Relaxed surfaces of LiGaBa2O4 (P3221)

Miller indices refer to the conventional cell with roughly a = 5.8 Å, c = 13.2 Å. A slab's termination, or an adsorbate's site, needn't be the most stable one. Unless it was free, the lattice is the bulk crystal's, which may come from another functional.

A (01-11) slab (36 Ba, 18 Ga, 18 Li and 72 O atoms), relaxed in r2SCAN with the first 54 atoms held:
144
Lattice="11.6792 0 0 -2.9198 14.2435 0 0 0 29.9832" pbc="T T F"
Li 1.677 1.031 12.191
Li 7.516 1.031 12.191
Li -0.434 5.945 12.628
Li 5.406 5.945 12.628
Li 1.677 10.859 13.065
Li 7.516 10.859 13.065
O 3.387 10.042 13.492
O 9.227 10.042 13.492
O -1.194 7.346 13.739
O 4.645 7.346 13.739
Ba -0.949 12.294 13.697
Ba 4.89 12.294 13.697
O 0.727 0.682 13.85
O 6.566 0.682 13.85
O 0.914 4.885 13.787
O 6.754 4.885 13.787
Ba 1.833 7.601 13.842
Ba 7.673 7.601 13.842
Ba 4.956 2.868 13.881
Ba 10.795 2.868 13.881
O 1.615 12.71 13.988
O 7.455 12.71 13.988
O 0.39 9.837 14.323
O 6.23 9.837 14.323
Ga -1.256 9.043 14.534
Ga 4.583 9.043 14.534
Ga 2.512 13.964 14.992
Ga 8.352 13.964 14.992
Ga 1.664 4.643 15.45
Ga 7.503 4.643 15.45
O 3.31 3.849 15.66
O 9.15 3.849 15.66
O 4.535 0.976 15.995
O 10.375 0.976 15.995
Ba -1.087 6.084 16.141
Ba 4.753 6.084 16.141
Ba 2.036 10.817 16.102
Ba 7.876 10.817 16.102
O -2.193 13.003 16.134
O 3.647 13.003 16.134
O 1.725 6.34 16.244
O 7.565 6.34 16.244
O 3.834 8.8 16.197
O 9.674 8.8 16.197
Ba 1.971 1.391 16.286
Ba 7.81 1.391 16.286
O 0.468 3.643 16.492
O 6.307 3.643 16.492
Li 4.597 2.827 16.919
Li 10.436 2.827 16.919
Li 2.486 7.74 17.355
Li 8.326 7.74 17.355
Li -1.243 12.654 17.792
Li 4.597 12.654 17.792
Li 2.393 4.208 8.301
Li -1.191 9.145 8.682
Li 4.639 9.141 8.679
O 0.457 8.476 8.938
O 9.863 3.009 9.002
O 3.661 3.184 9.03
O 1.507 5.542 8.969
Ba 10.344 5.637 8.962
O 6.274 8.422 8.97
Ba 1.863 10.633 9.001
O 7.57 5.613 9.147
Ba 4.928 5.888 9.135
Ba 7.72 10.632 9.056
Ba 8.16 1.135 9.167
O 0.713 13.123 9.227
O 6.566 13.125 9.216
Ba 2.178 0.983 9.273
O -1.461 10.891 9.378
O 4.357 10.886 9.402
O 3.349 7.977 9.479
O 9.197 8.105 9.586
Ga 1.639 7.269 9.662
Ga 7.546 7.348 9.79
Ga -0.483 12.144 10.272
Ga 5.347 12.176 10.252
Ga 4.599 2.87 10.615
O 6.25 2.066 10.744
Ga 10.526 2.848 10.69
O 0.481 2.053 10.969
O -1.32 13.449 11.277
O 4.555 13.473 11.297
Ba 7.689 4.308 11.386
Ba 1.842 4.376 11.405
O 4.698 4.56 11.432
O 10.521 4.572 11.446
O 1.064 7.014 11.447
Ba -0.825 8.958 11.426
Ba 4.928 9.003 11.436
O 0.709 11.191 11.399
O 6.525 11.198 11.401
O 6.768 7.044 11.483
Ba 2.003 13.811 11.528
O 3.434 1.812 11.644
Ba 7.792 13.817 11.568
O 9.254 1.851 11.685
O 6.334 11.826 18.301
O 0.515 11.883 18.339
Ba 7.792 14.109 18.411
Ba 1.998 4.707 18.549
O 3.85 6.648 18.501
O 9.826 6.665 18.536
O 1.776 9.129 18.548
O 7.604 9.111 18.537
Ba 2.002 14.122 18.46
O 3.606 2.511 18.576
O 9.466 2.47 18.591
Ba 7.942 4.706 18.556
Ba -1.078 9.304 18.579
Ba 4.772 9.38 18.593
O 1.593 0.247 18.712
O 7.478 0.204 18.68
O 9.244 11.63 19.011
O 3.327 11.62 19.245
Ga 7.611 10.834 19.294
Ga 1.675 10.818 19.367
Ga 8.277 1.491 19.729
Ga 2.423 1.56 19.714
Ga 4.631 6.34 20.192
Ga -1.283 6.415 20.322
O 6.272 5.558 20.396
O 0.437 5.74 20.507
O 1.438 2.834 20.586
O 7.296 2.764 20.6
Ba -0.746 12.709 20.707
O 9.495 0.536 20.766
O 3.619 0.586 20.758
O 4.666 8.074 20.834
Ba 5.247 12.54 20.821
Ba 4.804 3.074 20.935
Ba 2.018 7.812 20.856
O 0.731 10.5 20.949
Ba 10.617 3.027 20.975
O 9.223 5.193 21.038
O 3.353 5.28 21.019
Ba 7.428 8.045 21.021
O -1.434 8.143 21.015
O 6.955 10.673 20.984
Li 7.576 4.52 21.294
Li 1.713 4.57 21.31
Li -0.54 9.476 21.677

A (01-12) slab (18 Ba, 9 Ga, 9 Li and 36 O atoms), relaxed in r2SCAN:
72
Lattice="5.8396 0 0 0 16.7214 0 0 0 29.0859" pbc="T T F"
O 3.419 2.768 8.169
Ba 2.129 0.784 8.577
O 3.672 15.51 9.308
Ga 4.554 3.061 9.555
Ba 1.854 4.452 9.665
Ba 4.809 13.105 9.821
O 0.378 2.293 9.867
Li 1.745 11.619 9.925
O 4.686 4.873 9.985
O 1.466 13.457 10.122
O 3.359 10.924 10.329
Ga 2.46 14.919 10.586
Li 5.21 6.496 10.708
O 3.41 2.416 10.978
O 0.428 10.856 11.078
O 4.735 8.242 11.224
Ba 1.853 8.634 11.221
O 1.626 16.441 11.193
Ba 4.882 0.194 11.309
Ga 4.621 10.1 11.391
Li 1.716 1.694 11.531
O 1.078 5.975 11.697
O 3.64 14.289 11.952
Ba 4.983 3.982 12.556
Ba 2.066 12.274 12.638
O 3.864 10.3 13.111
O 0.728 1.875 13.18
Ga 1.71 6.159 13.423
Li 4.605 14.484 13.65
O 1.759 8.023 13.762
Ba 1.976 16.039 13.841
Ba 4.789 7.766 13.862
O 3.331 5.481 13.96
O 4.534 16.508 13.965
O 0.478 13.822 14.42
Ga 5.422 1.292 14.543
Li 2.546 9.652 14.543
O 0.478 5.483 14.666
O 4.534 2.797 15.121
O 3.331 13.824 15.126
Ba 1.976 3.266 15.245
Ba 4.789 11.539 15.224
O 1.759 11.282 15.324
Li 4.605 4.821 15.436
Ga 1.71 13.146 15.663
O 0.728 0.709 15.906
O 3.864 9.005 15.975
Ba 2.066 7.031 16.448
Ba 4.983 15.323 16.53
O 3.64 5.016 17.134
O 1.078 13.33 17.389
Li 1.716 0.89 17.555
Ga 4.621 9.205 17.695
Ba 4.882 2.389 17.777
O 1.626 2.864 17.893
Ba 1.853 10.671 17.865
O 4.735 11.063 17.862
O 0.428 8.449 18.008
O 3.41 0.168 18.107
Li 5.21 12.809 18.378
Ga 2.46 4.386 18.5
O 3.359 8.381 18.757
O 1.466 5.848 18.964
O 4.686 14.432 19.101
O 0.378 0.29 19.219
Li 1.745 7.686 19.161
Ba 4.809 6.2 19.265
Ba 1.854 14.853 19.421
Ga 4.554 16.244 19.531
O 3.672 3.795 19.778
Ba 2.129 1.8 20.509
O 3.419 16.537 20.917

A (01-11) slab (36 Ba, 18 Ga, 18 Li and 72 O atoms), relaxed in r2SCAN:
144
Lattice="5.8396 0 0 0 28.4871 0 0 0 29.9832" pbc="T T F"
Li 2.473 4.201 8.257
Li 4.686 9.22 8.703
Li 1.642 23.337 8.698
O 3.705 3.127 8.943
O 0.468 8.445 8.906
Ba 1.701 19.87 8.931
O 1.762 5.627 8.957
Ba 1.903 10.725 9.013
O 1.058 17.291 9.043
O 3.283 22.695 9.001
O 4.374 19.791 9.119
Ba 4.73 24.785 9.064
Ba 2.199 0.919 9.217
Ba 4.844 5.978 9.19
O 0.757 13.158 9.206
Ba 5.228 15.432 9.199
O 3.605 27.297 9.258
O 4.399 10.933 9.405
O 1.38 25.094 9.434
O 0.345 22.252 9.52
O 3.394 8.105 9.589
Ga 1.727 7.357 9.692
Ga 4.497 21.511 9.739
Ga 5.39 12.223 10.259
Ga 2.382 26.341 10.303
Ga 4.581 2.855 10.56
O 0.392 2.062 10.725
Ga 1.799 17.111 10.696
O 3.438 16.31 10.951
O 4.584 13.479 11.318
Ba 4.802 18.616 11.342
O 1.572 27.699 11.272
Ba 1.832 4.311 11.378
O 4.666 4.551 11.378
O 0.936 6.966 11.358
O 0.757 11.212 11.367
Ba 1.959 23.131 11.442
Ba 5.018 9.092 11.478
O 1.801 18.833 11.455
O 3.93 21.348 11.544
O 3.535 25.407 11.478
O 3.377 1.815 11.573
Ba 2.024 13.857 11.554
Ba 4.853 28.006 11.566
O 0.568 16.089 11.712
Li 1.646 1.002 12.16
Li 4.645 15.316 12.193
Li 5.43 5.962 12.589
Li 2.554 20.193 12.615
Li 1.707 10.897 13.074
Li 4.542 25.067 13.131
O 3.397 10.056 13.525
O 0.422 24.291 13.618
O 0.893 4.878 13.696
O 4.666 7.368 13.695
Ba 4.917 12.324 13.713
Ba 1.941 26.503 13.71
O 0.7 0.685 13.828
Ba 4.942 2.863 13.82
Ba 1.852 7.623 13.792
O 3.851 19.149 13.784
O 1.746 21.591 13.83
O 3.678 14.944 13.872
Ba 2.066 17.126 13.858
Ba 4.737 21.854 13.881
O 1.636 12.712 13.99
O 4.511 26.942 14.016
O 0.408 9.833 14.3
O 3.276 24.116 14.454
Ga 4.6 9.048 14.555
Ga 1.644 23.286 14.619
Ga 2.535 13.964 14.992
Ga 5.417 28.208 14.992
Ga 1.644 4.643 15.364
Ga 4.6 18.881 15.429
O 3.276 3.813 15.529
O 0.408 18.096 15.683
O 4.511 0.987 15.967
O 1.636 15.217 15.994
Ba 4.737 6.075 16.102
Ba 2.066 10.803 16.125
O 3.678 12.985 16.112
O 1.746 6.338 16.153
O 3.851 8.78 16.199
Ba 1.852 20.306 16.191
Ba 4.942 25.066 16.164
O 0.7 27.243 16.155
Ba 1.941 1.426 16.273
Ba 4.917 15.605 16.27
O 4.666 20.561 16.288
O 0.893 23.051 16.287
O 0.422 3.638 16.365
O 3.397 17.873 16.458
Li 4.542 2.862 16.853
Li 1.707 17.032 16.909
Li 2.554 7.736 17.368
Li 5.43 21.967 17.394
Li 4.645 12.613 17.79
Li 1.646 26.927 17.823
O 0.568 11.839 18.272
O 3.93 6.581 18.439
Ba 2.024 14.072 18.429
O 3.377 26.114 18.41
Ba 4.853 28.41 18.417
O 3.535 2.522 18.505
Ba 1.959 4.798 18.541
O 1.801 9.096 18.528
Ba 5.018 18.837 18.505
Ba 4.802 9.313 18.641
O 0.757 16.717 18.616
O 0.936 20.963 18.625
O 4.666 23.378 18.606
Ba 1.832 23.618 18.605
O 1.572 0.23 18.712
O 4.584 14.45 18.665
O 3.438 11.619 19.032
Ga 1.799 10.818 19.287
O 0.392 25.867 19.258
Ga 4.581 25.074 19.423
Ga 2.382 1.588 19.68
Ga 5.39 15.706 19.724
Ga 4.497 6.418 20.245
Ga 1.727 20.572 20.291
O 3.394 19.824 20.394
O 1.38 2.835 20.549
O 0.345 5.677 20.463
O 4.399 16.996 20.578
O 3.605 0.632 20.725
Ba 5.228 12.497 20.784
O 0.757 14.771 20.777
Ba 4.844 21.951 20.793
Ba 2.199 27.01 20.766
Ba 4.73 3.144 20.919
O 4.374 8.138 20.864
O 1.058 10.638 20.94
O 3.283 5.234 20.982
Ba 1.903 17.204 20.97
O 1.762 22.302 21.026
O 3.705 24.802 21.04
Ba 1.701 8.059 21.052
O 0.468 19.484 21.077
Li 1.642 4.592 21.286
Li 4.686 18.709 21.28
Li 2.473 23.728 21.726

A (01-11) slab (18 Ba, 9 Ga, 9 Li and 36 O atoms), relaxed in r2SCAN with the first 26 atoms held:
72
Lattice="5.8396 0 0 -2.9198 14.2435 0 0 0 29.5464" pbc="T T F"
Li 1.677 1.031 12.191
Li -0.434 5.945 12.628
Li 1.677 10.859 13.065
O 3.387 10.042 13.492
O -1.194 7.346 13.739
Ba -0.949 12.294 13.697
O 0.727 0.682 13.85
O 0.914 4.885 13.787
Ba 1.833 7.601 13.842
Ba 4.956 2.868 13.881
O 1.615 12.71 13.988
O 0.39 9.837 14.323
Ga -1.256 9.043 14.534
Ga 2.512 13.964 14.992
Ga 1.664 4.643 15.45
O 3.31 3.849 15.66
O 4.535 0.976 15.995
Ba -1.087 6.084 16.141
Ba 2.036 10.817 16.102
O -2.193 13.003 16.134
O 1.725 6.34 16.244
O 3.834 8.8 16.197
Ba 1.971 1.391 16.286
O 0.468 3.643 16.492
Li 4.597 2.827 16.919
Li 2.486 7.74 17.355
Li 2.479 4.181 8.304
Li -1.15 9.169 8.708
O 0.472 8.41 8.907
O 3.769 3.157 8.955
O 1.747 5.594 8.985
Ba 1.906 10.642 9.029
Ba 2.241 0.97 9.236
Ba -0.988 5.931 9.201
O 0.761 13.1 9.203
O -1.441 10.893 9.373
O 3.385 8.081 9.587
Ga 1.724 7.32 9.711
Ga -0.456 12.154 10.253
Ga 4.614 2.873 10.592
O 0.428 2.087 10.754
O -1.291 13.475 11.235
O 4.675 4.564 11.412
O 0.934 6.954 11.377
O 0.731 11.193 11.376
Ba 1.851 4.325 11.47
Ba -0.841 9.027 11.498
O 3.4 1.828 11.576
Ba 1.987 13.812 11.599
Li -1.238 12.636 17.809
O 0.543 11.866 18.195
O 3.956 6.587 18.457
O 1.771 9.124 18.485
Ba 1.963 14.115 18.477
O 1.598 0.234 18.642
O 3.574 2.484 18.555
Ba 2.007 4.742 18.609
Ba -1.087 9.313 18.692
O 3.39 11.64 19.051
Ga 1.739 10.843 19.252
Ga 2.384 1.52 19.704
Ga 4.509 6.387 20.274
O 0.385 5.714 20.503
O 1.389 2.802 20.557
O 3.58 0.55 20.751
Ba -0.677 12.547 20.797
O -1.521 8.109 20.89
O 0.948 10.646 20.878
Ba 4.738 3.042 20.963
O 3.323 5.166 20.989
Ba 1.677 8.061 21.052
Li 1.657 4.567 21.327

A (0001) slab (12 Ba, 6 Ga, 6 Li and 24 O atoms), relaxed in r2SCAN with the first 18 atoms held:
48
Lattice="5.8396 0 0 0 10.1145 0 0 0 29.1155" pbc="T T F"
Li 4.597 2.153 12.339
Li 1.677 7.21 12.339
O 0.468 2.262 13.254
O 3.387 7.32 13.254
Ba 4.956 4.978 13.456
Ba 2.036 10.035 13.456
O 3.31 2.967 13.741
O 0.39 8.024 13.741
Ga 1.664 2.882 14.558
Ga 4.583 7.939 14.558
O 0.914 4.35 15.375
O 3.834 9.407 15.375
Ba 4.753 1.723 15.66
Ba 1.833 6.781 15.66
O 1.725 1.536 15.862
O 4.645 6.593 15.862
Li 2.486 0 16.777
Li 5.406 5.057 16.777
Li 4.585 8.143 8.279
O 3.7 9.558 8.764
Ba 4.914 1.913 8.974
O 0.764 4.28 8.961
Ba 2.089 6.521 9.247
O 4.692 6.647 9.278
O 1.12 1.044 9.748
Ga 5.401 5.109 10.073
Ga 2.486 10.017 10.081
O 4.359 3.809 10.847
O 1.824 8.492 10.899
Ba 1.889 3.13 11.176
Ba 4.987 8.466 11.285
O 3.613 0.762 11.365
O 0.697 5.784 11.434
O 4.706 3.454 17.72
O 1.717 8.607 17.699
Ba 1.876 3.367 17.84
Ba 4.745 8.378 17.91
O 0.803 5.731 18.114
O 3.793 0.714 18.378
Ga 1.64 7.136 18.939
Ga 4.594 2.213 19.137
O 3.347 6.865 19.447
O 0.47 2.093 19.863
Ba 1.86 10 19.995
Ba 4.963 5.309 20.127
O 0.495 7.834 20.189
O 3.412 3.036 20.314
Li 1.767 2.869 20.845

A (11-23) slab (30 Ba, 15 Ga, 15 Li and 60 O atoms), relaxed in r2SCAN with the first 44 atoms held:
120
Lattice="10.1145 0 0 5.0572 15.9383 0 0 0 28.4861" pbc="T T F"
Li 2.153 1.182 12.059
Li 7.961 11.807 12.059
O 5.764 8.085 12.193
O 8.578 7.232 12.603
Li 10.114 6.05 12.736
O 12.205 9.738 12.653
Ba 3.334 7.342 12.804
O 6.441 13.013 12.779
Ba 11.917 12.579 12.919
Ba 4.978 1.918 12.974
O 7.852 10.103 12.986
O 9.407 4.138 13.091
O 10.841 15.273 13.202
Ga 7.939 3.043 13.268
Ga 7.233 8.356 13.268
O 13.788 14.378 13.677
O 2.262 1.006 13.991
Ba 1.723 3.871 14.015
O 6.593 4.099 14.036
Ga 5.057 13.202 13.977
Ba 8.311 14.421 14.13
O 8.024 1.456 14.195
Ba 10.194 9.072 14.185
O 4.331 11.489 14.208
Li 13.019 10.203 14.499
Li 12.267 15.516 14.499
O 10.822 6.481 14.632
O 3.521 5.628 15.042
O 7.148 8.134 15.093
Li 5.057 4.445 15.175
Ba 8.391 5.738 15.243
O 11.498 11.408 15.218
Ba 10.035 0.313 15.413
O 2.795 8.498 15.425
Ba 6.86 10.975 15.358
O 4.35 2.533 15.53
O 5.783 13.669 15.641
Ga 2.882 1.439 15.707
Ga 2.176 6.751 15.707
O 8.731 12.773 16.116
Ga 10.114 11.598 16.416
O 12.377 15.34 16.431
Ba 6.781 2.266 16.455
O 1.536 2.494 16.476
Ba 6.817 0.206 8.124
O 6.58 15.891 8.342
Ba 5.028 4.652 8.38
O 9.417 7.059 8.52
O 5.565 2.219 8.628
Ga 7.92 6.193 8.692
O 8.673 1.482 8.946
O 2.465 4.292 9.086
O 6.417 7.08 9.082
Ga 10.103 0.328 9.22
O 7.671 4.517 9.244
Ba 11.763 7.13 9.219
Ba 3.093 1.614 9.284
Li 7.183 2.708 9.608
Ba 10.023 12.065 9.587
O 14.377 14.637 9.729
Li 13.022 13.454 9.926
O 10.693 9.629 9.953
O 7.572 11.434 10.177
O 11.328 14.586 10.163
Li 4.977 7.549 10.265
O 3.464 8.712 10.322
Ba 8.255 8.957 10.281
Ba 6.78 14.004 10.308
Ba 9.953 3.493 10.387
O 12.757 11.739 10.582
O 4.392 5.666 10.78
Ga 12.293 9.948 10.808
O 0.614 1.078 10.882
Ga 2.865 4.637 10.866
O 8.648 15.906 11.289
Ga 10.085 14.801 11.531
O 7.3 2.652 11.572
O 11.629 5.737 11.553
Ba 5.179 10.691 11.589
Ba 8.306 0.132 11.717
Ba 6.756 5.452 11.694
O 2.932 3.064 11.814
O 9.468 13.06 11.88
Ba 5.242 7.379 16.597
Ba 13.436 12.888 16.564
O 9.333 9.907 16.671
O 8.024 15.817 16.672
Li 7.293 13.937 16.892
Li 8.056 8.536 17
O 5.788 4.83 17.13
O 8.666 3.965 17.445
Li 10.032 2.665 17.52
Ba 3.341 4.139 17.51
O 12.071 6.509 17.539
O 7.971 6.794 17.727
Ba 11.834 9.325 17.684
O 6.351 10.022 17.852
Ba 10.078 14.603 17.895
O 9.357 0.88 18.078
Ga 7.284 5.121 18.182
O 10.718 11.982 18.159
Ga 12.911 15.742 18.197
Ga 4.751 9.898 18.621
O 13.592 11.126 18.557
O 6.479 0.984 18.847
O 4.027 8.279 18.8
O 7.695 13.867 18.833
Ba 1.652 0.279 18.934
Ba 8.181 11.565 18.954
O 12.783 14.134 18.972
Ba 10.059 5.638 19.108
Li 3.119 6.739 19.217
Li 12.331 12.405 19.181
Li 5.055 1.696 19.63
O 3.378 2.198 19.809
O 7.558 4.702 19.925
O 2.538 5.184 20.046
O 10.649 3.026 20.075
Ba 8.257 2.438 20.189
Ga 2.238 3.469 20.326
